Relaxed structures: TiN(001) on YOF(0001) (rhombohedral oxyfluoride structure)

The metal film is strained to fit the substrate, and the learned potential PET-MAD placed it. DFT then relaxed the substrate's upper half and the film's two nearest planes, with the rest of the film rigid.

The substrate's slab alone (40 F, 40 O and 40 Y atoms), relaxed in r2SCAN+rVV10:
120
Lattice="0 6.5575 0 -18.93 0 0 0 0 31.2682" pbc="T T F"
F -17.038 3.277 5.5
F -13.252 3.277 5.5
F -9.466 3.277 5.5
F -5.68 3.277 5.5
F -1.894 3.277 5.5
F -15.145 6.556 5.5
F -11.359 6.556 5.5
F -7.573 6.556 5.5
F -3.787 6.556 5.5
F -0.001 6.556 5.5
Y -17.038 1.092 6.562
Y -13.252 1.092 6.562
Y -9.466 1.092 6.562
Y -5.679 1.092 6.562
Y -1.893 1.092 6.562
Y -15.145 4.37 6.562
Y -11.358 4.37 6.562
Y -7.572 4.37 6.562
Y -3.787 4.37 6.562
Y 0 4.37 6.562
O -15.145 2.185 7.127
O -11.359 2.185 7.127
O -7.573 2.185 7.127
O -3.787 2.185 7.127
O -0.001 2.185 7.127
O -17.038 5.463 7.127
O -13.252 5.463 7.127
O -9.466 5.463 7.127
O -5.68 5.463 7.127
O -1.894 5.463 7.127
O -17.037 1.092 8.813
O -13.251 1.092 8.813
O -9.465 1.092 8.813
O -5.679 1.092 8.813
O -1.893 1.092 8.813
O -15.144 4.371 8.813
O -11.358 4.371 8.813
O -7.572 4.371 8.813
O -3.786 4.371 8.813
O 0 4.371 8.813
Y -15.144 2.185 9.375
Y -11.358 2.185 9.375
Y -7.572 2.185 9.375
Y -3.786 2.185 9.375
Y 0 2.185 9.375
Y -17.037 5.464 9.375
Y -13.251 5.464 9.375
Y -9.465 5.464 9.375
Y -5.679 5.464 9.375
Y -1.893 5.464 9.375
F -15.144 0 10.426
F -11.358 0 10.426
F -7.572 0 10.426
F -3.786 0 10.426
F 0 0 10.426
F -17.037 3.279 10.426
F -13.251 3.279 10.426
F -9.465 3.279 10.426
F -5.679 3.279 10.426
F -1.893 3.279 10.426
F -15.144 2.186 11.783
F -11.358 2.186 11.783
F -7.572 2.186 11.783
F -3.786 2.186 11.783
F 0 2.186 11.783
F -17.037 5.465 11.783
F -13.251 5.465 11.783
F -9.465 5.465 11.783
F -5.679 5.465 11.783
F -1.893 5.465 11.783
Y -17.037 3.278 12.832
Y -13.251 3.278 12.832
Y -9.465 3.278 12.832
Y -5.679 3.278 12.832
Y -1.893 3.278 12.832
Y -15.144 6.557 12.832
Y -11.358 6.557 12.832
Y -7.572 6.557 12.832
Y -3.786 6.557 12.832
Y 0 6.557 12.832
O -17.038 1.092 13.394
O -13.252 1.092 13.394
O -9.466 1.092 13.394
O -5.679 1.092 13.394
O -1.893 1.092 13.394
O -15.145 4.371 13.394
O -11.358 4.371 13.394
O -7.572 4.371 13.394
O -3.787 4.371 13.394
O 0 4.371 13.394
O -17.038 3.278 15.077
O -13.252 3.278 15.077
O -9.466 3.278 15.077
O -5.68 3.278 15.077
O -1.894 3.278 15.077
O -15.145 6.556 15.077
O -11.359 6.556 15.077
O -7.573 6.556 15.077
O -3.787 6.556 15.077
O -0.001 6.556 15.077
Y -17.038 1.092 15.643
Y -13.252 1.092 15.643
Y -9.466 1.092 15.643
Y -5.68 1.092 15.643
Y -1.894 1.092 15.643
Y -15.145 4.371 15.643
Y -11.359 4.371 15.643
Y -7.573 4.371 15.643
Y -3.787 4.371 15.643
Y -0.001 4.371 15.643
F -15.145 2.185 16.704
F -11.359 2.185 16.704
F -7.573 2.185 16.704
F -3.787 2.185 16.704
F -0.001 2.185 16.704
F -17.038 5.464 16.704
F -13.252 5.464 16.704
F -9.466 5.464 16.704
F -5.68 5.464 16.704
F -1.894 5.464 16.704

The strained film alone (60 N and 60 Ti atoms), relaxed in r2SCAN+rVV10:
120
Lattice="0 6.5575 0 -18.93 0 0 0 0 31.2682" pbc="T T F"
N -14.934 0.58 18.814
N -8.624 0.58 18.814
N -2.314 0.58 18.814
N -18.72 1.892 18.814
N -12.41 1.892 18.814
N -6.1 1.892 18.814
N -16.196 3.203 18.814
N -9.886 3.203 18.814
N -3.576 3.203 18.814
N -13.672 4.515 18.814
N -7.362 4.515 18.814
N -1.052 4.515 18.814
N -17.458 5.826 18.814
N -11.148 5.826 18.814
N -4.838 5.826 18.814
Ti -16.827 1.236 18.997
Ti -10.517 1.236 18.997
Ti -4.207 1.236 18.997
Ti -14.303 2.548 18.997
Ti -7.993 2.548 18.997
Ti -1.683 2.548 18.997
Ti -18.089 3.859 18.997
Ti -11.779 3.859 18.997
Ti -5.469 3.859 18.997
Ti -15.565 5.171 18.997
Ti -9.255 5.171 18.997
Ti -2.945 5.171 18.997
Ti -13.041 6.482 18.997
Ti -6.731 6.482 18.997
Ti -0.421 6.482 18.997
Ti -14.934 0.581 21.026
Ti -8.624 0.581 21.026
Ti -2.314 0.581 21.026
N -16.827 1.237 21.037
N -10.517 1.237 21.037
N -4.207 1.237 21.037
Ti -18.72 1.892 21.026
Ti -12.41 1.892 21.026
Ti -6.1 1.892 21.026
N -14.303 2.548 21.037
N -7.993 2.548 21.037
N -1.683 2.548 21.037
Ti -16.196 3.204 21.026
Ti -9.886 3.204 21.026
Ti -3.576 3.204 21.026
N -18.089 3.86 21.037
N -11.779 3.86 21.037
N -5.469 3.86 21.037
Ti -13.672 4.516 21.026
Ti -7.362 4.516 21.026
Ti -1.052 4.516 21.026
N -15.565 5.171 21.037
N -9.255 5.171 21.037
N -2.945 5.171 21.037
Ti -17.458 5.827 21.026
Ti -11.148 5.827 21.026
Ti -4.838 5.827 21.026
N -13.041 6.483 21.037
N -6.731 6.483 21.037
N -0.421 6.483 21.037
N -14.934 0.58 23.201
N -8.624 0.58 23.201
N -2.314 0.58 23.201
Ti -16.827 1.236 23.201
Ti -10.517 1.236 23.201
Ti -4.207 1.236 23.201
N -18.72 1.892 23.201
N -12.41 1.892 23.201
N -6.1 1.892 23.201
Ti -14.303 2.547 23.201
Ti -7.993 2.547 23.201
Ti -1.683 2.547 23.201
N -16.196 3.203 23.201
N -9.886 3.203 23.201
N -3.576 3.203 23.201
Ti -18.089 3.859 23.201
Ti -11.779 3.859 23.201
Ti -5.469 3.859 23.201
N -13.672 4.514 23.201
N -7.362 4.514 23.201
N -1.052 4.514 23.201
Ti -15.565 5.17 23.201
Ti -9.255 5.17 23.201
Ti -2.945 5.17 23.201
N -17.458 5.826 23.201
N -11.148 5.826 23.201
N -4.838 5.826 23.201
Ti -13.041 6.482 23.201
Ti -6.731 6.482 23.201
Ti -0.421 6.482 23.201
Ti -14.934 0.58 25.313
Ti -8.624 0.58 25.313
Ti -2.314 0.58 25.313
N -16.827 1.236 25.313
N -10.517 1.236 25.313
N -4.207 1.236 25.313
Ti -18.72 1.891 25.313
Ti -12.41 1.891 25.313
Ti -6.1 1.891 25.313
N -14.303 2.547 25.313
N -7.993 2.547 25.313
N -1.683 2.547 25.313
Ti -16.196 3.203 25.313
Ti -9.886 3.203 25.313
Ti -3.576 3.203 25.313
N -18.089 3.859 25.313
N -11.779 3.859 25.313
N -5.469 3.859 25.313
Ti -13.672 4.514 25.313
Ti -7.362 4.514 25.313
Ti -1.052 4.514 25.313
N -15.565 5.17 25.313
N -9.255 5.17 25.313
N -2.945 5.17 25.313
Ti -17.458 5.826 25.313
Ti -11.148 5.826 25.313
Ti -4.838 5.826 25.313
N -13.041 6.482 25.313
N -6.731 6.482 25.313
N -0.421 6.482 25.313
